Relaxed surfaces of Ca3NdMn4O12 (Pm)

Miller indices refer to the conventional cell with roughly a = 5.4 Å, b = 7.7 Å, c = 5.4 Å, beta = 90.3°. A slab's termination, or an adsorbate's site, needn't be the most stable one. Unless it was free, the lattice is the bulk crystal's, which may come from another functional.

A (010) slab (6 Ca, 8 Mn, 2 Nd and 24 O atoms, net moment 26 μB), relaxed in r2SCAN with the first 15 atoms held:
40
Lattice="5.3113 0 0 -0.0036 5.3368 0 0 0 28.9589" pbc="T T F"
O 1.529 1.725 13.092
O 1.18 4.402 13.156
Mn 2.693 0.221 13.43
Mn 0.031 2.895 13.428
O 4.222 1.353 13.649
O 3.834 4.043 13.68
Ca 5.308 0.021 15.278
O 2.314 0.329 15.278
Ca 2.731 2.705 15.278
O 0.416 2.944 15.278
O 4.222 1.353 16.908
O 3.834 4.043 16.876
Mn 2.693 0.221 17.127
Mn 0.031 2.895 17.129
O 1.18 4.402 17.401
O 2.428 0.313 7.738
O 0.294 2.948 7.734
Ca 0.106 0.031 7.941
Ca 2.602 2.702 7.993
O 4.239 1.336 9.407
O 3.82 4.03 9.381
Mn 2.699 0.216 9.567
Mn 0.022 2.892 9.567
O 1.16 4.426 9.822
O 1.551 1.749 9.886
O 3.011 0.142 11.514
Nd 0.06 0.405 11.544
O 4.993 2.863 11.516
Ca 2.663 3.088 11.56
O 1.513 1.746 17.465
O 2.971 0.182 18.965
O 4.949 2.906 19.025
Nd 0.048 0.357 19.157
Ca 2.606 3.058 19.191
O 1.405 1.678 20.651
O 1.236 4.327 20.689
Mn 5.232 2.969 20.84
Mn 2.685 0.306 20.936
O 4.144 1.468 21.091
O 3.901 4.147 21.113

A (001) slab (6 Ca, 8 Mn, 2 Nd and 24 O atoms, net moment 26 μB), relaxed in r2SCAN with the first 16 atoms held:
40
Lattice="5.3113 0 0 0 7.5184 0 0 0 25.834" pbc="T T F"
Ca 2.731 0 11.399
O 0.416 0 11.639
Mn 0.031 1.851 11.589
O 4.977 3.759 11.563
Mn 0.031 5.668 11.589
Ca 2.649 3.759 11.779
O 3.834 1.598 12.737
O 3.834 5.92 12.737
O 1.18 2.122 13.097
O 1.18 5.396 13.097
Ca 5.304 0 14.052
O 3.015 3.759 14.175
Mn 2.689 1.848 14.253
Mn 2.689 5.67 14.253
O 2.31 0 14.36
Nd 0.063 3.759 14.431
O 1.162 1.976 7.924
O 1.162 5.543 7.924
Ca 0.204 0 8.791
O 3.078 3.759 8.757
O 2.545 0 8.997
Mn 2.591 1.903 8.96
Mn 2.591 5.616 8.96
Nd 0.116 3.759 9.076
O 4.303 1.667 9.987
O 4.303 5.851 9.987
O 1.584 2.173 10.497
O 1.584 5.345 10.497
O 4.276 1.638 15.298
O 4.276 5.881 15.298
O 1.585 2.133 15.805
O 1.585 5.385 15.805
Ca 2.624 0 16.765
Mn 5.131 1.799 16.889
O 5.122 3.759 16.87
Mn 5.131 5.719 16.889
O 0.338 0 17.059
Ca 2.75 3.759 17.079
O 3.722 1.752 17.875
O 3.722 5.766 17.875

A (100) slab (6 Ca, 8 Mn, 2 Nd and 24 O atoms, net moment 26 μB), relaxed in r2SCAN with the first 16 atoms held:
40
Lattice="5.3368 0 0 0 7.5184 0 0 0 25.7953" pbc="T T F"
O 2.869 3.759 11.209
Ca 0.021 0 11.538
Mn 2.895 1.851 11.574
Nd 0.399 3.759 11.608
Mn 2.895 5.668 11.574
O 2.944 0 11.959
O 4.402 2.122 12.724
O 4.402 5.396 12.724
O 1.724 2.186 13.071
O 1.724 5.332 13.071
O 0.327 0 13.855
Mn 0.22 1.848 14.234
Ca 3.083 3.759 14.192
Mn 0.22 5.67 14.234
Ca 2.703 0 14.274
O 0.142 3.759 14.56
O 1.869 1.95 7.99
O 1.869 5.568 7.99
O 0.118 0 8.598
Ca 2.941 0 8.781
Ca 3.038 3.759 8.918
Mn 0.455 1.823 8.969
Mn 0.455 5.696 8.969
O 0.155 3.759 9.12
O 3.996 1.678 10.038
O 3.996 5.841 10.038
O 1.29 1.645 10.559
O 1.29 5.874 10.559
O 3.978 1.665 15.276
O 3.978 5.853 15.276
O 1.285 1.674 15.803
O 1.285 5.844 15.803
O 2.712 3.759 16.768
Mn 3.008 1.806 16.856
Nd 0.241 3.759 16.886
Mn 3.008 5.712 16.856
Ca 0.148 0 17.027
O 2.692 0 17.265
O 4.473 1.947 17.858
O 4.473 5.571 17.858

A (101) slab (9 Ca, 12 Mn, 3 Nd and 36 O atoms, net moment 39 μB), relaxed in r2SCAN with the first 20 atoms held:
60
Lattice="7.5184 0 0 0 7.5319 0 0 0 25.4064" pbc="T T F"
Ca 0 3.731 11.523
Ca 0 0.011 11.591
O 1.63 2.021 11.693
O 5.889 2.021 11.693
O 2.122 5.245 11.69
O 5.396 5.245 11.69
Nd 3.759 3.512 11.84
Ca 3.759 7.215 11.801
O 3.759 1.48 13.298
O 1.598 7.373 13.316
O 5.92 7.373 13.316
O 0 5.148 13.382
Mn 1.851 1.719 13.575
Mn 5.668 1.719 13.575
Mn 1.848 5.491 13.575
Mn 5.67 5.491 13.575
O 2.186 3.605 13.812
O 5.332 3.605 13.812
O 3.759 5.776 13.751
O 0 1.955 13.883
O 2.11 1.563 7.896
O 5.409 1.563 7.896
O 1.716 5.735 7.88
O 5.802 5.735 7.88
Ca 0 3.917 8.057
Ca 0 7.357 8.1
Ca 3.759 3.404 8.192
Nd 3.759 7.364 8.193
O 1.641 3.634 9.549
O 5.877 3.634 9.549
O 3.759 5.272 9.545
O 0 1.458 9.617
Mn 1.85 1.753 9.795
Mn 5.668 1.753 9.795
Mn 1.88 5.512 9.782
Mn 5.638 5.512 9.782
O 3.759 1.99 9.976
O 0 5.758 9.974
O 2.174 7.393 10.009
O 5.345 7.393 10.009
O 2.06 1.49 15.395
O 5.458 1.49 15.395
O 1.588 5.806 15.428
O 5.931 5.806 15.428
Ca 0 0.035 15.518
Ca 0 3.614 15.55
Ca 3.759 3.488 15.718
Nd 3.759 7.359 15.735
O 3.759 5.397 17.049
O 0 1.678 17.15
O 1.776 3.662 17.067
O 5.742 3.662 17.067
Mn 1.793 5.503 17.206
Mn 5.726 5.503 17.206
Mn 1.867 1.717 17.349
Mn 5.651 1.717 17.349
O 3.759 1.859 17.424
O 2.039 7.363 17.487
O 5.479 7.363 17.487
O 0 5.605 17.597
